Relaxed structures: amorphous SiO2/HfO2 with an oxide layer of 75% Al and 25% Be

Each slab has the added oxide between SiO2 below and HfO2 above. Learned potentials melted, quenched and relaxed it. DFT then relaxed only its middle, for up to 12 steps.

A slab (Al6Be2Hf24O107Si24), relaxed in r2SCAN:
163
Lattice="10.5 0 0 0 10.5 0 0 0 28" pbc="T T F"
O 4.816 9.271 5.069
O 5.303 1.534 5.196
O 2.946 6.941 5.292
O 7.318 10.379 5.28
O 1.127 8.597 5.383
O 5.71 4.229 5.496
Si 5.718 0.02 5.643
O 1.994 0.681 5.713
O 5.503 6.865 5.777
Si 4.252 7.87 5.785
O 0.053 6.23 5.859
O 3.381 3.003 6.043
O 7.854 5.862 5.995
Si 1.434 7.113 5.978
O 9.991 10.393 5.986
Si 5.011 2.874 6.077
O 0.699 2.908 6.153
Si 1.025 9.971 6.212
Si 8.499 0.38 6.292
O 8.59 2.023 6.27
Si 6.28 5.552 6.284
Si 2.096 2.129 6.469
Si 9.253 5.872 6.827
Si 9.8 2.844 7
O 5.594 0.103 7.266
O 3.852 8.416 7.252
O 9.397 4.352 7.366
O 5.571 2.79 7.622
O 1.685 7.072 7.598
O 1.512 9.627 7.742
O 8.112 10.235 7.736
O 6.005 5.307 7.885
O 2.183 1.842 8.073
O 9.069 6.907 8.091
Si 2.499 8.381 8.134
O 10.091 1.973 8.336
Si 6.66 10.375 8.448
Si 5.738 3.947 8.761
O 6.804 8.681 8.916
Si 0.985 1.923 9.177
Si 8.118 7.687 9.206
O 4.307 4.382 9.45
O 6.201 0.882 9.568
O 2.964 8.592 9.696
O 1.243 3.282 9.998
O 6.558 3.323 10.013
O 9.195 8.623 9.985
O 0.847 0.72 10.225
O 7.792 6.408 10.204
O 4.657 6.827 10.445
Si 3.874 5.421 10.57
O 2.259 5.615 10.572
Si 5.904 1.986 10.745
Si 4.11 8.322 10.828
O 10.163 5.158 10.881
Si 1.113 4.515 11.011
O 5.231 9.452 11.086
O 4.407 2.336 11.271
Si 8.754 5.844 11.431
Si 9.152 8.69 11.607
Si 0.659 0.403 11.796
O 6.613 1.217 11.972
O 7.76 9.401 12.001
O 10.495 9.456 12.051
O 4.146 4.944 12.182
O 9.173 7.209 12.213
Si 6.348 10.114 12.181
O 7.973 4.777 12.329
O 3.542 8.036 12.381
O 2.105 0.479 12.492
Al 3.433 3.109 12.482
O 1.749 3.887 12.461
O 10.145 1.453 12.551
Al 3.743 6.403 13.214
O 5.637 9.905 13.588
O 10.226 5.283 13.74
Al 8.762 4.438 13.847
Al 4.304 8.917 13.902
Si 9.691 1.331 14.122
O 3.381 2.223 14.054
Al 2.319 0.747 14.181
Al 1.25 4.758 14.182
O 2.515 5.972 14.315
O 8.647 0.22 14.546
O 9.094 2.789 14.545
O 4.677 7.288 14.452
O 0.666 0.908 14.892
O 3.143 9.802 14.879
O 6.303 2.441 15.134
O 7.83 8.138 15.069
O 7.774 4.905 15.236
O 1.231 3.765 15.575
Hf 4.546 2.71 15.729
O 4.419 4.594 15.702
Hf 3.874 6.405 16.146
Hf 7.981 9.778 16.241
Hf 7.81 6.673 16.252
Be 0.639 0.298 16.381
Hf 7.754 3.117 16.358
Be 2.917 9.479 16.473
O 9.817 0.006 17.039
O 2.056 0.165 16.968
O 5.868 6.496 17.033
O 6.056 9.779 16.956
O 7.625 1.284 17.145
O 2.201 5.82 17.125
O 9.604 5.886 17.072
O 3.26 8.153 17.172
Hf 0.7 4.343 17.371
O 4.381 1.791 17.457
O 9.515 3.024 17.649
O 8.368 8.172 17.607
O 6.423 3.757 17.699
O 1.888 3.042 18.241
Hf 5.881 0.595 18.327
Hf 9.355 1.237 18.627
Hf 2.513 1.276 18.691
Hf 5.961 5.384 18.69
O 0.697 8.164 18.726
Hf 2.271 7.025 18.769
Hf 9.579 7.032 18.776
O 0.675 0.612 19.249
O 0.7 5.61 19.202
O 4.069 5.751 19.19
O 7.8 5.803 19.232
O 4.145 0.115 19.271
O 7.706 0.264 19.294
O 2.441 1.606 20.869
O 5.937 1.603 20.87
O 9.441 1.601 20.875
O 2.443 6.856 20.876
O 5.939 6.852 20.879
O 9.438 6.852 20.879
O 2.436 4.329 21.071
O 5.937 4.328 21.07
O 9.441 4.325 21.07
O 2.437 9.58 21.074
O 5.939 9.575 21.069
O 9.438 9.576 21.066
Hf 0.687 0.192 21.355
Hf 4.19 0.19 21.357
Hf 7.688 0.191 21.356
Hf 0.688 5.441 21.363
Hf 4.187 5.442 21.364
Hf 7.69 5.442 21.361
Hf 2.438 2.853 22.456
Hf 5.936 2.855 22.454
Hf 9.439 2.856 22.457
Hf 2.438 8.106 22.46
Hf 5.939 8.104 22.461
Hf 9.439 8.108 22.458
O 0.696 1.56 22.829
O 4.19 1.56 22.828
O 7.681 1.563 22.826
O 0.695 6.812 22.833
O 4.189 6.809 22.838
O 7.69 6.812 22.834
O 0.686 4 22.889
O 4.184 4 22.884
O 7.69 4.002 22.881
O 4.19 9.25 22.882
O 0.684 9.253 22.883
O 7.689 9.253 22.882

A slab (Al6Be2Hf24O107Si24), relaxed in r2SCAN:
163
Lattice="10.5 0 0 0 10.5 0 0 0 28" pbc="T T F"
O 3.835 1.949 5.223
O 5.42 7.312 5.222
O 4.566 9.791 5.305
O 7.179 9.641 5.383
O 4.214 4.76 5.47
O 2.009 0.063 5.656
O 0.617 8.298 5.713
O 9.753 10.49 5.715
O 0.619 5.64 5.849
O 2.869 7.014 5.761
Si 5.799 8.831 5.788
Si 3.579 0.453 5.866
Si 4.319 6.324 5.965
O 7.817 1.751 6.072
Si 3.627 3.347 6.069
Si 8.202 0.136 6.195
O 2.006 3.444 6.247
Si 0.658 9.84 6.211
Si 1.352 7.005 6.309
O 9.778 3.491 6.357
Si 0.667 4.243 6.679
Si 8.435 2.931 7.057
O 3.978 0.544 7.444
O 5.976 8.555 7.381
O 4.425 3.103 7.465
O 7.401 4.099 7.58
O 4.625 6.351 7.568
O 0.725 9.852 7.82
O 8.092 10.269 7.79
O 1.272 7.04 7.943
Si 4.677 1.736 8.303
O 0.771 4.534 8.278
O 8.822 2.155 8.424
Si 5.634 7.336 8.394
O 6.238 1.427 8.627
Si 7.788 0.97 8.838
O 6.863 6.361 8.844
Si 7.296 4.814 9.019
Si 1.205 5.885 9.112
Si 1.24 9.857 9.333
O 2.682 9.164 9.585
O 3.818 1.904 9.673
O 4.985 7.959 9.725
O 1.391 0.86 9.901
O 2.615 5.618 9.904
O 8.648 4.624 9.969
O 6.427 3.871 10.076
O 0.032 9.134 10.092
O 0.158 6.487 10.204
O 7.812 0.481 10.353
Si 2.471 1.855 10.56
Si 3.815 8.645 10.623
Si 10.036 7.827 10.869
O 1.683 3.183 11.012
Si 7.725 3.882 11.122
O 8.452 7.846 11.113
Si 3.261 5.937 11.375
O 4.89 5.65 11.498
O 3.114 7.528 11.576
O 4.454 9.701 11.62
Si 7.356 1.04 11.823
O 8.165 2.503 11.836
O 2.982 1.48 12.105
O 5.861 1.463 12.225
O 7.395 4.995 12.255
O 0.164 8.049 12.366
Al 7.709 8.545 12.502
Al 4.417 0.599 12.622
O 2.667 5.134 12.618
Si 6.047 5.811 12.577
O 7.736 10.258 12.743
Hf 2.051 3.298 12.975
O 6.467 7.35 13.008
O 0.45 4.097 13.846
Si 10.219 8.321 13.858
O 5.76 5.318 14.127
O 8.603 8.113 14.087
O 4.129 0.327 14.409
O 3.646 3.187 14.415
O 0.4 9.693 14.422
O 1.483 1.692 14.478
O 0.476 7.146 14.704
Hf 7.005 6.848 15.146
Si 0.475 0.634 15.233
Al 4.778 4.362 15.293
Hf 0.148 5.156 15.345
O 8.697 5.56 15.352
O 5.41 8.065 15.546
Al 4.319 9.486 15.513
O 9.485 1.058 15.633
O 2.992 8.341 15.635
O 3.607 5.626 15.73
Hf 3.171 1.789 15.837
Al 1.381 7.932 16.006
Be 4.03 7.167 16.054
O 6.204 5.296 16.545
O 1.475 0.492 16.568
O 4.776 3.002 16.619
O 10.099 3.812 16.784
O 1.264 6.356 16.924
O 4.417 0.045 16.983
O 2.206 3.315 17.038
O 0.234 8.733 16.995
Al 8.484 1.272 17.057
O 7.562 7.276 17.123
O 7.566 2.832 17.221
Hf 8.269 4.762 17.209
O 7.512 10.237 17.385
Hf 2.933 5.205 17.632
O 4.104 7.092 17.685
Be 7.972 8.658 17.96
O 9.731 1.381 18.319
Hf 0.651 3.026 18.436
Hf 5.812 3.298 18.367
Hf 5.843 6.564 18.404
Hf 0.516 10.198 18.448
Hf 5.778 10.24 18.424
O 9.456 5.564 18.507
Hf 0.057 7.173 18.603
O 4.506 4.816 18.762
O 9.265 8.675 18.876
O 1.698 1.397 19.025
O 6.328 1.485 19.037
O 1.548 4.847 19.047
O 7.014 4.872 18.958
O 6.568 8.456 18.983
O 1.6 8.524 19.087
O 5.652 3.215 20.65
O 0.403 10.208 20.646
O 5.654 10.203 20.643
O 0.406 3.2 20.651
O 0.41 6.702 20.652
O 5.655 6.705 20.65
O 2.931 3.209 20.849
O 8.18 3.209 20.845
O 2.934 6.706 20.846
O 8.185 6.703 20.839
O 2.931 10.208 20.838
O 8.177 10.204 20.849
Hf 1.815 1.457 21.132
Hf 7.068 1.457 21.131
Hf 1.818 4.957 21.137
Hf 7.064 4.958 21.135
Hf 1.818 8.458 21.13
Hf 7.067 8.452 21.131
Hf 4.402 3.209 22.236
Hf 9.652 3.204 22.233
Hf 4.403 6.708 22.235
Hf 9.651 6.703 22.233
Hf 4.401 10.207 22.226
Hf 9.654 10.204 22.231
O 0.445 1.452 22.605
O 5.694 1.459 22.598
O 0.445 4.953 22.607
O 5.695 4.96 22.61
O 0.445 8.459 22.599
O 5.695 8.458 22.602
O 3.254 1.456 22.657
O 8.505 1.458 22.659
O 3.254 4.96 22.667
O 8.504 4.957 22.661
O 3.254 8.461 22.656
O 8.505 8.45 22.659

A slab (Al6Be2Hf24O107Si24), relaxed in r2SCAN:
163
Lattice="10.5 0 0 0 10.5 0 0 0 28" pbc="T T F"
O 3.696 0.195 5.112
O 1.957 2.213 5.149
O 0.95 10.071 5.199
O 6.264 9.827 5.312
O 7.103 7.134 5.485
O 8.821 9.131 5.495
Si 2.177 0.62 5.572
O 6.562 4.452 5.58
O 9.173 5.46 5.576
O 1.336 4.87 5.666
O 0.394 7.495 5.827
O 3.919 3.954 5.924
Si 7.304 8.705 5.94
Si 5.102 0.3 5.968
Si 2.313 3.588 6.016
Si 7.601 5.665 6.022
Si 10.387 9.056 5.983
O 5.554 1.892 6.088
Si 0.138 5.901 6.176
Si 5.445 3.518 6.382
O 2.238 0.575 7.18
O 10.259 9.547 7.525
O 4.855 10.169 7.452
O 2.057 3.175 7.563
O 7.612 5.646 7.645
O 6.982 8.707 7.553
O 0.058 5.784 7.791
O 5.776 3.847 7.972
Si 1.889 1.726 8.248
Si 5.565 8.991 8.318
O 4.657 7.613 8.358
O 0.335 1.472 8.644
Si 6.919 4.729 8.776
Si 10.296 10.442 8.854
O 2.64 6.085 9.007
Si 1.058 5.536 9.16
Si 4.265 6.445 9.416
O 8.889 0.275 9.563
O 7.958 3.863 9.572
O 5.731 5.623 9.578
O 2.702 1.933 9.669
O 1.295 4.09 9.926
O 5.703 9.322 9.91
O 0.629 9.648 10.005
O 10.468 6.157 10.229
O 3.148 9.418 10.294
Si 2.531 3.275 10.627
O 3.796 4.236 10.831
O 4.243 7.196 10.865
Si 4.516 8.811 10.921
Si 8.75 0.626 11.144
Si 7.819 3.42 11.142
Si 1.771 9.413 11.119
O 7.691 1.828 11.258
Si 9.651 5.624 11.52
O 9.236 4.058 11.687
O 8.259 6.476 11.694
O 6.527 4.03 11.777
O 8.243 9.758 11.792
O 1.571 7.974 11.9
O 9.989 1.25 12.101
Al 4.993 4.773 12.086
O 2.095 2.693 12.19
O 1.855 10.491 12.296
O 4.679 9.328 12.437
Be 1.081 1.282 12.519
O 0.05 6.004 12.812
O 5.721 6.249 12.805
Si 7.279 6.332 12.992
Si 0.828 7.35 13.177
Al 8.626 9.222 13.326
O 4.105 4.151 13.434
Si 3.033 3.027 13.641
Be 9.646 1.567 13.722
O 10.254 8.574 13.691
O 7.532 7.853 13.779
O 3.697 1.577 13.983
O 7.912 5.228 14.015
Hf 4.098 10.16 14.101
O 0.672 1.244 14.231
O 8.726 0.266 14.326
O 6.972 2.61 14.284
O 1.663 6.995 14.488
O 9.417 2.957 14.683
O 1.947 3.551 14.752
Si 7.951 3.796 14.779
O 6.103 10.319 14.838
Al 7.264 1.111 15.08
O 2.399 9.768 15.079
Hf 0.529 9.875 15.164
O 4.597 8.387 15.386
Hf 6.64 8.414 15.523
Hf 0.756 2.514 15.891
Al 1.283 6.688 16.122
O 8.465 8.714 16.238
O 7.644 4.155 16.333
O 10.456 0.609 16.661
O 0.66 8.295 16.691
O 7.345 1.5 16.864
O 2.422 1.809 16.855
O 10.494 5.804 16.942
O 6.201 6.946 16.937
O 2.815 6.692 17.108
Hf 4.426 8.085 17.334
O 5.818 9.551 17.526
O 9.974 3.017 17.601
Al 8.137 3.058 17.605
Hf 9.263 8.38 17.966
O 3.033 9.442 18.096
Al 1.574 8.491 18.236
Hf 2.986 0.963 18.474
O 4.886 4.564 18.466
Hf 6.613 0.535 18.553
Hf 9.983 0.897 18.624
Hf 6.52 5.704 18.552
Hf 10.207 4.967 18.674
O 8.351 9.945 18.707
O 1.561 4.309 18.793
O 8.122 4.463 18.767
Hf 3.139 5.445 18.755
O 0.325 9.538 18.787
O 4.83 1.526 19.021
O 8.29 7.035 19.045
O 8.186 1.916 19.134
O 4.711 7.053 19.122
O 1.262 1.627 19.223
O 1.287 7.031 19.163
O 3.006 0.559 20.774
O 6.511 0.56 20.774
O 10.009 0.559 20.775
O 3.014 5.81 20.774
O 6.515 5.81 20.77
O 10.011 5.809 20.773
O 3.014 3.087 20.974
O 6.516 3.088 20.971
O 10.014 3.087 20.972
O 3.013 8.338 20.968
O 6.512 8.337 20.965
O 10.014 8.337 20.968
Hf 1.263 1.975 21.259
Hf 4.766 1.977 21.258
Hf 8.264 1.975 21.26
Hf 1.264 7.226 21.255
Hf 4.763 7.226 21.253
Hf 8.263 7.225 21.253
Hf 3.015 4.561 22.36
Hf 6.516 4.565 22.358
Hf 10.014 4.561 22.36
Hf 3.012 9.813 22.358
Hf 6.512 9.81 22.357
Hf 10.011 9.812 22.358
O 1.26 0.607 22.732
O 4.76 0.608 22.73
O 8.261 0.608 22.735
O 1.264 5.857 22.728
O 4.766 5.858 22.727
O 8.263 5.861 22.731
O 1.263 3.415 22.788
O 4.767 3.417 22.785
O 8.264 3.418 22.785
O 1.262 8.666 22.78
O 4.763 8.666 22.781
O 8.261 8.667 22.777

A slab (Al6Be2Hf24O107Si24), relaxed in r2SCAN:
163
Lattice="10.5 0 0 0 10.5 0 0 0 28" pbc="T T F"
O 8.274 3.358 5.046
O 6.327 1.685 5.127
O 5.627 4.313 5.361
O 10.084 5.055 5.455
O 4.597 10.316 5.487
O 1.891 0.118 5.586
Si 6.782 3.162 5.617
O 0.167 2.249 5.76
Si 9.652 3.538 5.902
O 1.067 7.062 5.908
O 9.02 7.674 5.927
O 9.786 10.264 5.887
O 7.184 9.766 5.989
Si 5.993 0.391 6.055
O 3.271 8.268 6.127
O 3.303 5.57 6.202
Si 3.222 9.884 6.207
Si 0.534 0.724 6.289
Si 10.114 6.482 6.265
Si 8.67 9.215 6.418
Si 4.653 4.762 6.627
Si 2.508 6.942 6.619
O 6.888 3.154 7.246
O 4.352 3.371 7.463
O 9.363 3.619 7.485
O 5.704 0.952 7.579
O 5.41 5.811 7.593
O 3.261 10.345 7.759
O 0.81 0.624 7.919
O 9.987 6.098 7.857
O 8.748 9.251 8.039
Si 5.638 2.513 8.052
O 2.224 7.022 8.212
Si 9.175 4.836 8.524
O 6.569 7.898 8.537
Si 2.168 0.381 8.809
O 7.698 5.417 8.788
Si 6.348 6.304 8.793
Si 7.654 8.967 9.201
O 2.907 1.599 9.496
O 5.724 2.919 9.643
Si 2.405 7.903 9.612
O 1.85 9.469 9.653
O 6.93 10.28 9.714
O 9.582 4.502 10.03
O 5.571 5.691 10.104
O 3.951 8.088 10.177
O 3.458 4.054 10.329
O 0.989 2.924 10.407
Si 5.088 4.199 10.517
O 8.429 8.263 10.465
Si 2.557 2.744 10.571
O 1.684 6.972 10.717
Be 6.296 0.216 10.962
Si 10.375 3.78 11.204
O 4.672 10.47 11.232
Si 4.436 8.829 11.528
Si 9.25 8.509 11.827
O 9.975 9.963 11.846
O 2.86 2.033 11.995
O 5.94 8.47 12.044
O 9.514 2.783 12.123
O 5.409 3.968 12.072
O 0.685 4.864 12.091
Si 0.999 6.456 12.088
Be 3.894 0.909 12.171
O 10.095 7.217 12.161
O 7.174 0.315 12.314
O 3.464 8.617 12.798
Hf 9.406 0.983 12.935
Si 6.846 9.367 13.045
O 4.329 6.207 13.114
O 8.256 8.558 13.174
O 1.804 6.753 13.435
Si 4.937 4.732 13.466
O 4.058 0.826 13.655
Si 3.302 7.274 13.793
O 0.745 1.164 14.046
O 3.671 3.85 14.025
Hf 2.673 2.175 14.221
O 6.242 4.915 14.345
O 6.463 9.599 14.586
O 8.945 0.221 14.7
Hf 5.44 0.846 15.203
O 6.725 2.196 15.266
O 3.479 7.533 15.337
Al 8.408 8.954 15.298
Al 0.119 0.089 15.419
O 10.28 8.805 15.465
O 7.706 7.3 15.649
Al 6.961 5.629 15.724
O 3.535 1.776 15.897
O 7.869 4.495 16.808
O 0.8 0.707 16.877
O 5.728 6.146 16.88
O 5.662 0.746 17.082
Al 3.504 7.718 17.119
O 8.325 9.407 17.074
Hf 0.033 7.898 17.311
O 1.958 8.677 17.312
Hf 6.949 2.492 17.359
O 1.709 3.203 17.424
O 5.047 3.429 17.35
O 0.821 6.122 17.419
O 5.043 8.646 17.399
O 8.941 1.918 17.452
Al 3.462 2.565 17.603
Hf 6.938 7.727 17.674
Al 0.158 2.273 17.892
O 8.902 6.92 18.057
O 3.407 6.217 18.182
O 3.382 1.041 18.509
Hf 1.749 4.904 18.628
Hf 5.152 5.08 18.587
Hf 8.499 5.089 18.694
Hf 5.125 10.231 18.746
Hf 1.744 10.269 18.683
Hf 8.705 0.162 18.75
O 6.985 1.129 18.977
O 10.321 3.923 19.008
O 10.432 9.026 19.025
O 6.945 3.767 19.123
O 6.777 6.287 19.112
O 0.1 1.095 19.215
O 3.444 3.789 19.167
O 6.915 9.094 19.204
O 3.42 9.133 19.284
O 1.667 4.96 20.82
O 5.169 4.964 20.821
O 8.66 4.964 20.822
O 1.667 10.209 20.815
O 5.168 10.212 20.817
O 8.659 10.213 20.816
O 1.671 2.433 21.011
O 5.172 2.436 21.016
O 8.67 2.437 21.014
O 1.67 7.683 21.013
O 5.17 7.685 21.017
O 8.669 7.686 21.014
Hf 3.421 3.549 21.302
Hf 10.421 3.549 21.302
Hf 6.92 3.554 21.305
Hf 3.422 8.798 21.299
Hf 6.919 8.803 21.302
Hf 10.42 8.797 21.298
Hf 1.67 0.961 22.398
Hf 5.171 0.963 22.402
Hf 8.669 0.964 22.401
Hf 1.67 6.212 22.403
Hf 5.171 6.213 22.406
Hf 8.668 6.214 22.405
O 3.42 2.108 22.828
O 6.921 2.111 22.829
O 10.422 2.109 22.827
O 3.42 4.918 22.776
O 6.918 4.92 22.784
O 10.419 4.918 22.773
O 3.419 7.36 22.83
O 6.921 7.362 22.831
O 10.421 7.36 22.828
O 3.419 10.167 22.77
O 6.918 10.169 22.778
O 10.418 10.168 22.768

A slab (Al6Be2Hf24O107Si24), relaxed in r2SCAN:
163
Lattice="10.5 0 0 0 10.5 0 0 0 29" pbc="T T F"
O 10.432 10.447 5.42
O 2.629 0.649 5.52
O 0.204 5.222 5.518
O 7.85 9.579 5.543
O 2.8 4.302 5.637
O 0.784 2.546 5.698
O 5.471 4.987 5.749
O 8.093 5.905 5.708
O 6.049 7.687 5.902
O 9.876 7.841 5.871
O 5.212 10.276 5.916
Si 1.084 0.961 6.001
Si 1.238 4.073 6.099
Si 9.383 9.387 6.113
O 4.524 2.376 6.233
Si 6.55 6.152 6.216
Si 9.622 6.257 6.218
Si 4.257 4.004 6.332
Si 6.425 9.243 6.3
Si 4.026 0.804 6.389
O 1.032 0.646 7.589
O 1.184 4.244 7.711
O 9.28 9.691 7.718
O 6.723 6.075 7.81
O 9.85 6.064 7.837
O 3.598 0.367 7.922
O 4.113 4.438 7.89
O 6.734 9.429 7.903
Si 2.177 0.593 8.711
Si 0.467 5.274 8.731
Si 8.024 10.09 8.666
O 7.815 1.216 8.757
O 5.628 2.714 9.036
O 1.486 6.573 9.142
O 1.979 9.531 9.235
Si 4.665 3.975 9.331
O 7.975 3.734 9.449
Si 6.447 6.338 9.41
Si 7.137 2.384 9.616
O 1.937 1.751 9.762
Si 1.709 8.059 9.873
O 10.18 4.804 10.043
O 5.545 5.125 9.994
O 5.593 7.613 9.964
O 8.282 9.276 10.038
O 7.894 6.238 10.147
O 3.554 3.612 10.422
Si 8.608 4.815 10.479
O 0.312 8.334 10.661
O 3.029 7.843 10.797
Si 2.443 2.614 11.034
Si 9.454 9.039 11.146
O 7.43 1.884 11.155
Si 4.59 7.895 11.238
O 9.685 0.117 11.633
O 1.278 3.632 11.581
O 5.014 9.357 11.846
O 8.35 4.417 12.017
Si 8.374 0.968 12.127
O 2.881 1.662 12.208
O 8.985 7.978 12.305
O 4.694 6.849 12.462
O 7.419 10.298 12.588
O 0.037 5.696 12.772
Si 1.132 4.532 12.895
Si 5.973 9.818 13.073
Si 9.894 7.112 13.333
O 8.849 1.953 13.367
O 2.487 5.21 13.438
Al 8.259 3.645 13.536
Be 2.398 1.469 13.602
O 0.664 8.054 13.72
Al 3.854 6.233 13.787
O 5.376 0.532 13.951
O 6.324 8.603 14.035
O 1.054 0.779 14.093
O 1.173 3.421 14.155
O 4.49 4.673 14.473
O 6.911 3.718 14.649
O 9.054 6.713 14.648
O 3.314 2.123 14.739
Al 2.89 3.84 14.818
O 9.391 3.906 14.907
Hf 0.896 9.45 15.012
Hf 10.332 2.02 15.101
O 2.948 9.838 15.106
O 3.276 7.103 15.249
Si 5.881 4.776 15.275
O 6.222 6.308 15.338
Be 3.642 8.555 15.537
Hf 4.407 0.68 15.634
Al 6.34 7.98 15.582
O 9.619 10.122 15.621
Al 9.509 5.465 15.762
O 4.903 8.929 16.314
O 2.78 4.393 16.546
O 0.51 5.739 16.547
O 8.892 1.756 16.632
O 6.282 1.218 16.85
O 1.005 2.1 16.772
O 5.754 4.222 16.793
O 1.315 8.395 16.751
Hf 2.23 6.437 17.033
O 7.213 8.548 17.007
O 8.377 5.08 17.069
Hf 8.074 10.362 17.064
Hf 7.611 3.194 17.178
O 3.675 1.641 17.28
Al 2.615 3 17.677
O 4.418 6.727 18.091
Hf 5.454 8.623 18.411
O 9.502 10.278 18.386
Hf 0.014 1.689 18.532
Hf 0.412 8.637 18.565
Hf 5.153 1.551 18.691
O 9.206 3.252 18.67
Hf 5.281 4.988 18.692
O 9.511 7.228 18.73
O 4.37 10.151 18.76
O 6.604 3.153 18.868
O 4.02 3.434 18.898
O 1.707 6.982 18.91
O 1.484 3.049 19.045
Hf 8.97 5.399 19.023
O 6.863 10.357 18.999
O 1.353 10.389 19.12
O 7.071 6.205 19.161
O 0.072 5.205 20.546
O 5.571 8.381 20.475
O 0.169 1.545 20.692
O 5.44 5.197 20.695
O 0.285 8.503 20.733
O 5.571 1.592 20.812
O 2.836 5.096 20.814
O 2.759 8.558 20.755
O 2.776 1.44 20.9
Hf 1.936 3.303 21.042
Hf 6.762 10.252 21.048
O 8.031 4.796 21.104
Hf 1.729 6.758 21.06
Hf 1.647 10.254 21.125
Hf 6.972 6.623 21.231
O 8.007 8.648 21.275
O 8.082 1.164 21.7
Hf 6.883 3.101 22.19
Hf 4.246 8.531 22.169
Hf 9.61 4.982 22.288
Hf 4.365 5.231 22.323
Hf 9.668 8.323 22.326
Hf 4.298 1.344 22.422
Hf 9.843 1.644 22.421
O 3.522 3.308 22.492
O 0.606 3.307 22.567
O 0.416 6.734 22.63
O 5.594 7.06 22.605
O 5.541 10.067 22.618
O 8.476 6.674 22.749
O 3.102 6.848 22.659
O 2.991 10.191 22.731
O 0.014 10.219 22.774
O 8.693 3.254 23.13
O 6.054 4.587 23.109
O 5.823 2.035 23.429

A slab (Al6Be2Hf24O107Si24), relaxed in r2SCAN:
163
Lattice="10.5 0 0 0 10.5 0 0 0 28" pbc="T T F"
O 8.019 7.15 5.076
O 6.321 9.27 5.182
O 5.318 6.712 5.328
O 8.17 0.663 5.532
O 4.869 4.063 5.469
O 5.598 1.404 5.703
O 0.346 6.641 5.723
Si 6.573 7.713 5.654
O 3.066 2.214 5.881
Si 6.651 0.181 5.968
O 2.818 5.676 5.975
O 0.367 1.914 6.12
Si 4.449 5.534 6.069
Si 9.285 6.987 6.115
Si 4.62 2.615 6.201
O 8.524 3.012 6.301
Si 9.27 1.555 6.397
O 1.88 10.378 6.447
Si 1.857 1.486 6.678
Si 1.638 6.504 6.725
O 9.398 8.479 6.767
O 8.886 5.684 6.997
O 2.342 7.92 7.045
O 6.735 7.722 7.274
Si 8.494 4.187 7.413
O 6.513 10.289 7.566
O 9.37 0.597 7.72
O 4.791 5.529 7.664
Si 1.972 9.331 7.68
O 4.869 2.918 7.803
Si 9.541 9.507 8.023
O 7.057 4.287 8.114
O 1.124 5.967 8.192
O 2.27 1.735 8.266
O 9.59 3.572 8.441
Si 6.81 8.898 8.384
Si 5.484 4.293 8.458
O 0.569 9.319 8.516
O 3.149 9.835 8.672
O 8.33 9.041 9.008
Si 2.88 0.745 9.408
O 5.693 8.706 9.491
Si 1.011 5.889 9.826
Si 9.678 3.627 10.044
O 5.356 4.684 10.017
O 4.259 1.146 10.117
O 10.152 5.144 10.305
O 0.908 7.362 10.493
O 8.214 3.366 10.615
O 2.197 5.068 10.565
O 1.809 0.424 10.666
O 0.254 2.576 10.667
Si 5.744 8.576 11.106
O 6.145 7.013 11.33
Si 5.58 5.525 11.412
Si 0.506 1.193 11.469
Si 4.595 1.886 11.537
O 3.631 3.164 11.491
O 9.677 0.348 11.644
O 6.159 2.177 11.622
O 4.239 8.868 11.678
O 6.839 9.56 11.698
Si 2.966 4.565 11.903
Si 7.327 3.241 11.952
Si 0.25 7.612 11.965
O 9.264 8.146 11.984
O 4.156 5.62 12.186
Al 8.478 9.668 12.229
O 6.627 4.663 12.292
Hf 2.912 9.959 12.535
O 1.23 8.726 12.732
O 4.093 0.998 12.775
O 1.343 1.363 12.864
O 0.387 6.292 12.892
O 8.264 2.802 13.144
O 2.185 4.236 13.298
Al 1.773 2.618 14.031
O 8.271 9.97 14.002
O 3.007 9.45 14.536
Al 9.071 3.228 14.575
O 0.307 3.391 14.596
Be 9.316 0.404 14.662
Hf 0.61 5.451 14.652
Hf 0.899 8.564 14.876
O 5.625 9.853 14.941
O 8.933 4.918 15.023
O 0.131 10.294 14.966
O 2.142 6.757 15.077
O 9.911 7.225 15.299
Al 7.242 9.39 15.295
O 8.891 1.712 15.453
O 2.608 2.132 15.463
Si 4.25 9.451 15.586
Al 8.389 6.414 15.734
O 7.073 7.633 15.668
O 4.366 8.043 16.465
O 1.045 5.4 16.849
O 1.436 8.56 16.806
O 7.927 10.084 16.845
O 3.947 10.412 16.888
Al 5.901 6.886 16.985
O 7.414 5.725 17.118
Hf 2.601 6.788 17.089
O 4.454 5.702 17.166
Hf 2.652 1.516 17.288
Hf 9.172 1.387 17.406
O 0.706 0.727 17.482
O 4.668 2.41 17.937
O 9.724 3.246 17.865
O 7.359 2.372 18.059
Be 5.986 1.639 18.261
O 2.27 3.131 18.377
O 6.113 8.069 18.378
Hf 0.72 4.437 18.549
O 9.648 8.266 18.484
Hf 0.847 9.432 18.53
Hf 4.176 4.247 18.605
Hf 7.865 4.33 18.555
Hf 7.929 9.131 18.644
Hf 4.322 9.296 18.633
O 2.726 8.116 18.751
O 5.963 0.24 19.026
O 2.526 5.529 19.032
O 2.661 0.17 19.084
O 9.312 0.216 19.104
O 9.489 5.41 19.148
O 6.015 4.971 19.156
O 0.772 4.222 20.733
O 4.268 4.224 20.735
O 7.777 4.226 20.735
O 0.768 9.473 20.727
O 4.278 9.474 20.728
O 7.772 9.476 20.728
O 0.776 1.502 20.916
O 4.271 1.502 20.921
O 7.774 1.501 20.921
O 0.773 6.748 20.925
O 4.273 6.75 20.923
O 7.771 6.751 20.923
Hf 2.522 0.384 21.206
Hf 6.022 0.385 21.209
Hf 9.524 0.383 21.208
Hf 2.522 5.631 21.218
Hf 6.021 5.634 21.215
Hf 9.522 5.632 21.218
Hf 0.775 2.966 22.314
Hf 4.272 2.967 22.316
Hf 7.775 2.967 22.314
Hf 0.772 8.217 22.312
Hf 4.274 8.219 22.312
Hf 7.772 8.222 22.312
O 2.522 1.814 22.741
O 6.022 1.82 22.737
O 9.526 1.817 22.734
O 2.518 4.258 22.691
O 6.023 4.261 22.686
O 9.527 4.26 22.692
O 2.525 7.068 22.744
O 6.021 7.071 22.741
O 9.521 7.07 22.74
O 2.52 9.508 22.674
O 6.024 9.514 22.684
O 9.522 9.512 22.683
